Relaxed crystal structures

ThNI (R-3m), relaxed in r2SCAN+rVV10:
{"group": "R-3m", "cell": {"a": 4.072, "c": 32.951}, "sites": [["Th", "6c", 0, 0, 0.1227], ["N", "6c", 0, 0, 0.1942], ["I", "6c", 0, 0, 0.3854]]}

NiThI (P-3m1), relaxed in r2SCAN+rVV10:
{"group": "P-3m1", "cell": {"a": 4.098, "c": 11.671}, "sites": [["Th", "2c", 0, 0, 0.1523], ["Ni", "2d", "1/3", "2/3", -0.0028], ["I", "2d", "1/3", "2/3", 0.3532]]}

ThNI (P4/nmm), relaxed in optB88-vdW:
{"group": "P4/nmm", "origin": 2, "cell": {"a": 4.125, "c": 9.322}, "sites": [["N", "2a", 0.75, 0.25, 0], ["Th", "2c", 0.25, 0.25, 0.1227], ["I", "2c", 0.25, 0.25, 0.6643]]}

ThCI (C2/m), relaxed in r2SCAN+rVV10:
{"group": "C2/m", "cell": {"a": 7.727, "b": 3.917, "c": 10.796, "beta": 102.33}, "sites": [["Th", "4i", 0.3978, 0, 0.1253], ["C", "4i", 0.0919, 0, 0.0294], ["I", "4i", 0.7929, 0, 0.3389]]}
